Relaxed structures: P-3m1 MgCl2(0001) on P63/mmc LaSeF(0001)

8 cells of MgCl2(0001) on 6 of LaSeF(0001), with [11-20] along [01-10]; the film is strained by +0.8% and +0.8% in the plane and −0.3% along its normal. The learned potential PET-MAD placed the film on the substrate, for up to three pairs of terminations. DFT then relaxed up to 6 Å on each side of the interface, with the rest of the substrate held and the rest of the film rigid, and the same atoms of each slab alone.

The interface (64 Cl, 30 F, 30 La, 32 Mg and 30 Se atoms), relaxed in r2SCAN+rVV10:
186
Lattice="-6.308 -3.642 0 6.308 -10.9259 0 0 0 57.6" pbc="T T F"
F 0.569 -11.816 6.624
F -1.533 -8.174 6.624
F -3.636 -4.532 6.624
La -0.212 -9.84 7.733
La -2.314 -6.198 7.733
La -4.417 -2.556 7.733
Se 2.068 -10.947 9.331
Se -0.035 -7.305 9.331
Se -2.137 -3.663 9.331
Se 4.205 -7.284 9.408
Se 2.102 -3.642 9.408
Se -0.001 0 9.408
La -0.004 -12.146 11.424
F 0.03 -9.697 11.44
F 4.189 -9.725 11.404
La -2.107 -8.504 11.424
La 2.117 -8.495 11.402
F -2.073 -6.056 11.44
F 2.086 -6.083 11.404
La -4.209 -4.863 11.424
La 0.014 -4.853 11.402
F -4.175 -2.413 11.44
F -0.017 -2.442 11.404
La -2.089 -1.211 11.402
Se 2.103 -10.926 13.471
Se 0 -7.284 13.471
Se 4.205 -7.284 13.471
Se -2.103 -3.642 13.471
Se 2.103 -3.642 13.471
Se 0 0 13.471
F 0 -12.14 15.519
La 0 -9.712 15.519
La 4.205 -9.712 15.519
F -2.103 -8.498 15.519
F 2.103 -8.498 15.519
La -2.103 -6.07 15.519
La 2.103 -6.07 15.519
F -4.205 -4.856 15.519
F 0 -4.856 15.519
La -4.205 -2.428 15.519
La 0 -2.428 15.519
F -2.103 -1.214 15.519
Se 2.103 -10.926 17.568
Se 0 -7.284 17.568
Se 4.205 -7.284 17.568
Se -2.103 -3.642 17.568
Se 2.103 -3.642 17.568
Se 0 0 17.568
La 0 -12.14 19.616
F 0 -9.712 19.616
F 4.205 -9.712 19.616
La -2.103 -8.498 19.616
La 2.103 -8.498 19.616
F -2.103 -6.07 19.616
F 2.103 -6.07 19.616
La -4.205 -4.856 19.616
La 0 -4.856 19.616
F -4.205 -2.428 19.616
F 0 -2.428 19.616
La -2.103 -1.214 19.616
Se 2.103 -10.926 21.664
Se 0 -7.284 21.664
Se 4.205 -7.284 21.664
Se -2.103 -3.642 21.664
Se 2.103 -3.642 21.664
Se 0 0 21.664
F -0.021 -12.156 23.736
La 0.017 -9.699 23.697
La 4.196 -9.717 23.7
F -2.123 -8.506 23.721
F 2.121 -8.48 23.715
La -2.083 -6.063 23.704
La 2.096 -6.073 23.707
F -4.226 -4.869 23.734
F 0.024 -4.848 23.721
La -4.186 -2.418 23.698
La -0.006 -2.434 23.704
F -2.081 -1.205 23.713
Se 2.124 -10.905 25.715
Se -2.074 -3.637 25.732
Se -2.096 -10.907 25.785
Se -4.189 -7.282 25.805
Se 0.011 -7.28 25.759
Se 0.004 -0.007 25.812
La 0.201 -12.015 27.349
La -1.915 -8.395 27.397
La -3.992 -4.744 27.367
F 1.673 -13.584 28.334
F -0.584 -10.074 28.5
F -2.696 -6.418 28.502
Cl 1.456 -6.665 30.824
Cl 1.495 -10.374 30.881
Cl 4.649 -8.556 30.87
Cl -1.72 -8.472 30.854
Cl 1.439 -2.993 30.935
Cl -1.722 -4.805 30.954
Cl -1.698 -1.214 30.969
Cl -4.86 -3.08 31.084
Mg -0.631 -10.329 32.173
Mg 2.508 -8.501 32.183
Mg -0.642 -6.653 32.212
Mg 2.493 -4.854 32.227
Mg 2.515 -12.147 32.336
Mg -0.653 -3.027 32.318
Mg 5.655 -10.341 32.367
Mg -3.792 -4.868 32.389
Cl 0.405 -8.496 33.54
Cl 3.568 -6.686 33.542
Cl -2.723 -6.719 33.635
Cl 0.426 -4.884 33.621
Cl 0.379 -12.096 33.655
Cl 3.534 -10.282 33.653
Cl -2.731 -3.028 33.724
Cl 0.393 -1.249 33.733
Cl 1.459 -10.323 36.733
Cl -1.695 -8.502 36.733
Cl 4.613 -8.502 36.733
Cl 1.459 -6.681 36.733
Cl -1.695 -4.86 36.733
Cl -4.849 -3.039 36.733
Cl 1.459 -3.039 36.733
Cl -1.695 -1.218 36.733
Mg 2.511 -12.144 38.09
Mg -0.643 -10.323 38.09
Mg 5.665 -10.323 38.09
Mg 2.511 -8.502 38.09
Mg -0.643 -6.681 38.09
Mg -3.797 -4.86 38.09
Mg 2.511 -4.86 38.09
Mg -0.643 -3.039 38.09
Cl 0.407 -12.145 39.446
Cl 3.561 -10.324 39.446
Cl 0.407 -8.503 39.446
Cl -2.747 -6.682 39.446
Cl 3.561 -6.682 39.446
Cl 0.407 -4.861 39.446
Cl -2.747 -3.04 39.446
Cl 0.407 -1.219 39.446
Cl 1.459 -10.323 42.563
Cl -1.695 -8.502 42.563
Cl 4.613 -8.502 42.563
Cl 1.459 -6.681 42.563
Cl -1.695 -4.86 42.563
Cl -4.849 -3.039 42.563
Cl 1.459 -3.039 42.563
Cl -1.695 -1.218 42.563
Mg 2.511 -12.144 43.919
Mg -0.643 -10.323 43.919
Mg 5.665 -10.323 43.919
Mg 2.511 -8.502 43.919
Mg -0.643 -6.681 43.919
Mg -3.797 -4.86 43.919
Mg 2.511 -4.86 43.919
Mg -0.643 -3.039 43.919
Cl 0.407 -12.145 45.276
Cl 3.561 -10.324 45.276
Cl 0.407 -8.503 45.276
Cl -2.747 -6.682 45.276
Cl 3.561 -6.682 45.276
Cl 0.407 -4.861 45.276
Cl -2.747 -3.04 45.276
Cl 0.407 -1.219 45.276
Cl 1.457 -10.325 48.365
Cl -1.697 -8.504 48.365
Cl 4.611 -8.504 48.365
Cl 1.457 -6.683 48.365
Cl -1.697 -4.862 48.365
Cl -4.851 -3.041 48.365
Cl 1.457 -3.041 48.365
Cl -1.697 -1.22 48.365
Mg 2.507 -12.145 49.719
Mg -0.647 -10.324 49.719
Mg 5.661 -10.324 49.719
Mg 2.507 -8.503 49.719
Mg -0.647 -6.682 49.719
Mg -3.801 -4.861 49.719
Mg 2.507 -4.861 49.719
Mg -0.647 -3.04 49.719
Cl 0.407 -12.145 51.087
Cl 3.561 -10.323 51.087
Cl 0.407 -8.502 51.087
Cl -2.747 -6.682 51.087
Cl 3.561 -6.682 51.087
Cl 0.407 -4.861 51.087
Cl -2.747 -3.04 51.087
Cl 0.407 -1.219 51.087

The strained slab of P-3m1 MgCl2(0001) alone (64 Cl and 32 Mg atoms), relaxed in r2SCAN+rVV10:
96
Lattice="-6.308 -3.642 0 6.308 -10.9259 0 0 0 33.6" pbc="T T F"
Cl 1.46 -10.33 6.725
Cl -1.694 -8.508 6.724
Cl 4.613 -8.508 6.725
Cl 1.459 -6.687 6.724
Cl -1.695 -4.866 6.725
Cl -4.849 -3.046 6.723
Cl 1.459 -3.046 6.725
Cl -1.695 -1.222 6.724
Mg 2.51 -12.149 8.089
Mg -0.645 -10.328 8.089
Mg 5.665 -10.326 8.092
Mg 2.509 -8.506 8.09
Mg -0.644 -6.685 8.089
Mg -3.798 -4.863 8.089
Mg 2.511 -4.865 8.09
Mg -0.645 -3.042 8.089
Cl 0.406 -12.151 9.445
Cl 3.561 -10.329 9.444
Cl 0.409 -8.507 9.445
Cl -2.744 -6.685 9.443
Cl 3.563 -6.688 9.445
Cl 0.408 -4.864 9.444
Cl -2.745 -3.043 9.444
Cl 0.41 -1.222 9.443
Cl 1.465 -10.333 12.523
Cl -1.689 -8.512 12.523
Cl 4.619 -8.512 12.523
Cl 1.465 -6.691 12.523
Cl -1.689 -4.87 12.523
Cl -4.843 -3.049 12.523
Cl 1.465 -3.049 12.523
Cl -1.689 -1.228 12.523
Mg 2.517 -12.153 13.88
Mg -0.637 -10.332 13.88
Mg 5.671 -10.332 13.88
Mg 2.517 -8.511 13.88
Mg -0.637 -6.69 13.88
Mg -3.791 -4.869 13.88
Mg 2.517 -4.869 13.88
Mg -0.637 -3.048 13.88
Cl 0.413 -12.154 15.236
Cl 3.567 -10.333 15.236
Cl 0.414 -8.512 15.236
Cl -2.741 -6.691 15.236
Cl 3.567 -6.691 15.236
Cl 0.413 -4.87 15.236
Cl -2.74 -3.049 15.236
Cl 0.413 -1.228 15.236
Cl 1.465 -10.333 18.352
Cl -1.689 -8.512 18.352
Cl 4.619 -8.512 18.352
Cl 1.465 -6.691 18.352
Cl -1.689 -4.87 18.352
Cl -4.843 -3.049 18.352
Cl 1.465 -3.049 18.352
Cl -1.689 -1.228 18.352
Mg 2.517 -12.153 19.709
Mg -0.637 -10.332 19.709
Mg 5.671 -10.332 19.709
Mg 2.517 -8.511 19.709
Mg -0.637 -6.69 19.709
Mg -3.791 -4.869 19.709
Mg 2.517 -4.869 19.709
Mg -0.637 -3.048 19.709
Cl 0.413 -12.154 21.065
Cl 3.567 -10.333 21.065
Cl 0.414 -8.512 21.065
Cl -2.741 -6.691 21.065
Cl 3.567 -6.691 21.065
Cl 0.413 -4.87 21.065
Cl -2.74 -3.049 21.065
Cl 0.413 -1.228 21.065
Cl 1.463 -10.334 24.154
Cl -1.691 -8.513 24.154
Cl 4.617 -8.513 24.154
Cl 1.463 -6.692 24.154
Cl -1.691 -4.871 24.154
Cl -4.845 -3.05 24.154
Cl 1.463 -3.05 24.154
Cl -1.691 -1.229 24.154
Mg 2.513 -12.154 25.509
Mg -0.641 -10.333 25.509
Mg 5.667 -10.333 25.509
Mg 2.513 -8.512 25.509
Mg -0.641 -6.691 25.509
Mg -3.795 -4.87 25.509
Mg 2.513 -4.87 25.509
Mg -0.641 -3.05 25.509
Cl 0.413 -12.154 26.877
Cl 3.567 -10.333 26.877
Cl 0.413 -8.512 26.877
Cl -2.741 -6.691 26.877
Cl 3.567 -6.691 26.877
Cl 0.413 -4.87 26.877
Cl -2.741 -3.049 26.877
Cl 0.413 -1.228 26.877

The interface (64 Cl, 30 F, 30 La, 32 Mg and 30 Se atoms), relaxed in r2SCAN+rVV10:
186
Lattice="-6.308 -3.642 0 6.308 -10.9259 0 0 0 57.6" pbc="T T F"
Se -1.974 -10.852 7.193
Se -4.077 -7.21 7.193
Se -6.18 -3.568 7.193
F 1.833 -8.653 8.479
F -0.27 -5.011 8.479
F -2.372 -1.369 8.479
La 4.299 -9.659 8.779
La 2.196 -6.018 8.779
La 0.093 -2.376 8.779
F 0.099 -12.086 9.117
F -2.004 -8.444 9.117
F -4.106 -4.803 9.117
La -0.099 -9.772 9.222
La -2.202 -6.13 9.222
La -4.304 -2.488 9.222
Se 2.168 -10.886 11.054
Se 4.134 -7.325 11.089
Se 0.065 -7.244 11.054
Se 2.031 -3.683 11.089
Se -2.038 -3.602 11.054
Se -0.072 -0.041 11.089
La 0 -12.14 13.122
F 0 -9.712 13.122
F 4.205 -9.712 13.122
La -2.103 -8.498 13.122
La 2.103 -8.498 13.122
F -2.103 -6.07 13.122
F 2.103 -6.07 13.122
La -4.205 -4.856 13.122
La 0 -4.856 13.122
F -4.205 -2.428 13.122
F 0 -2.428 13.122
La -2.103 -1.214 13.122
Se 2.103 -10.926 15.17
Se 0 -7.284 15.17
Se 4.205 -7.284 15.17
Se -2.103 -3.642 15.17
Se 2.103 -3.642 15.17
Se 0 0 15.17
F 0 -12.14 17.218
La 0 -9.712 17.218
La 4.205 -9.712 17.218
F -2.103 -8.498 17.218
F 2.103 -8.498 17.218
La -2.103 -6.07 17.218
La 2.103 -6.07 17.218
F -4.205 -4.856 17.218
F 0 -4.856 17.218
La -4.205 -2.428 17.218
La 0 -2.428 17.218
F -2.103 -1.214 17.218
Se 2.103 -10.926 19.266
Se 0 -7.284 19.266
Se 4.205 -7.284 19.266
Se -2.103 -3.642 19.266
Se 2.103 -3.642 19.266
Se 0 0 19.266
La 0 -12.14 21.314
F 0 -9.712 21.314
F 4.205 -9.712 21.314
La -2.103 -8.498 21.314
La 2.103 -8.498 21.314
F -2.103 -6.07 21.314
F 2.103 -6.07 21.314
La -4.205 -4.856 21.314
La 0 -4.856 21.314
F -4.205 -2.428 21.314
F 0 -2.428 21.314
La -2.103 -1.214 21.314
Se 2.037 -10.965 23.334
Se -0.067 -7.322 23.345
Se -2.168 -3.682 23.345
Se -2.024 -10.877 23.387
Se -4.124 -7.237 23.394
Se -6.226 -3.599 23.387
La 4.114 -9.766 25.215
La 2.012 -6.122 25.236
La -0.089 -2.483 25.234
F 2.211 -8.433 25.317
F 0.108 -4.796 25.32
F -1.991 -1.155 25.32
La 0.093 -9.653 25.583
La -2.003 -6.013 25.609
La -4.105 -2.379 25.586
F -0.267 -12.296 25.931
F -2.365 -8.651 25.948
F -4.47 -5.003 25.948
Se 2.209 -10.864 27.176
Se 0.122 -7.216 27.217
Se -1.978 -3.574 27.219
Cl -3.844 -7.175 30.331
Cl -0.692 -12.639 30.442
Cl -0.684 -9.046 30.41
Cl 2.49 -7.202 30.394
Cl -0.694 -5.345 30.385
Cl -3.878 -3.506 30.434
Cl -0.704 -1.683 30.416
Cl 2.473 -10.817 30.549
Mg -2.791 -9.004 31.737
Mg 0.357 -7.175 31.715
Mg -2.793 -5.348 31.727
Mg 0.353 -3.533 31.726
Mg 0.361 -10.821 31.843
Mg 3.518 -8.996 31.841
Mg -5.95 -3.538 31.816
Mg -2.794 -1.717 31.832
Cl -1.754 -7.175 33.081
Cl -4.88 -5.394 33.111
Cl 1.418 -5.347 33.078
Cl -1.736 -3.549 33.127
Cl 1.399 -12.657 33.196
Cl -1.752 -10.807 33.163
Cl 4.59 -10.824 33.193
Cl 1.388 -8.95 33.16
Cl -0.691 -12.644 36.13
Cl 2.463 -10.823 36.13
Cl -0.691 -9.002 36.13
Cl -3.845 -7.181 36.13
Cl 2.463 -7.181 36.13
Cl -0.691 -5.36 36.13
Cl -3.846 -3.539 36.13
Cl -0.691 -1.718 36.13
Mg 0.36 -10.822 37.486
Mg -2.794 -9.001 37.486
Mg 3.514 -9.001 37.486
Mg 0.36 -7.18 37.486
Mg -2.794 -5.359 37.486
Mg -5.948 -3.538 37.486
Mg 0.36 -3.538 37.486
Mg -2.794 -1.718 37.486
Cl 1.411 -12.644 38.843
Cl -1.743 -10.823 38.843
Cl 4.565 -10.823 38.843
Cl 1.411 -9.002 38.843
Cl -1.743 -7.181 38.843
Cl -4.897 -5.36 38.843
Cl 1.411 -5.36 38.843
Cl -1.743 -3.539 38.843
Cl -0.691 -12.644 41.959
Cl 2.463 -10.823 41.959
Cl -0.691 -9.002 41.959
Cl -3.845 -7.181 41.959
Cl 2.463 -7.181 41.959
Cl -0.691 -5.36 41.959
Cl -3.846 -3.539 41.959
Cl -0.691 -1.718 41.959
Mg 0.36 -10.822 43.316
Mg -2.794 -9.001 43.316
Mg 3.514 -9.001 43.316
Mg 0.36 -7.18 43.316
Mg -2.794 -5.359 43.316
Mg -5.948 -3.538 43.316
Mg 0.36 -3.538 43.316
Mg -2.794 -1.718 43.316
Cl 1.411 -12.644 44.672
Cl -1.743 -10.823 44.672
Cl 4.565 -10.823 44.672
Cl 1.411 -9.002 44.672
Cl -1.743 -7.181 44.672
Cl -4.897 -5.36 44.672
Cl 1.411 -5.36 44.672
Cl -1.743 -3.539 44.672
Cl -0.694 -12.645 47.761
Cl 2.46 -10.824 47.761
Cl -0.694 -9.003 47.761
Cl -3.848 -7.182 47.761
Cl 2.46 -7.182 47.761
Cl -0.694 -5.361 47.761
Cl -3.848 -3.54 47.761
Cl -0.694 -1.719 47.761
Mg 0.357 -10.823 49.116
Mg -2.797 -9.002 49.116
Mg 3.511 -9.003 49.116
Mg 0.357 -7.182 49.116
Mg -2.797 -5.361 49.116
Mg -5.951 -3.54 49.116
Mg 0.357 -3.54 49.116
Mg -2.797 -1.719 49.116
Cl 1.41 -12.644 50.484
Cl -1.744 -10.823 50.484
Cl 4.564 -10.823 50.484
Cl 1.41 -9.002 50.484
Cl -1.744 -7.181 50.484
Cl -4.898 -5.36 50.484
Cl 1.41 -5.36 50.484
Cl -1.744 -3.539 50.484
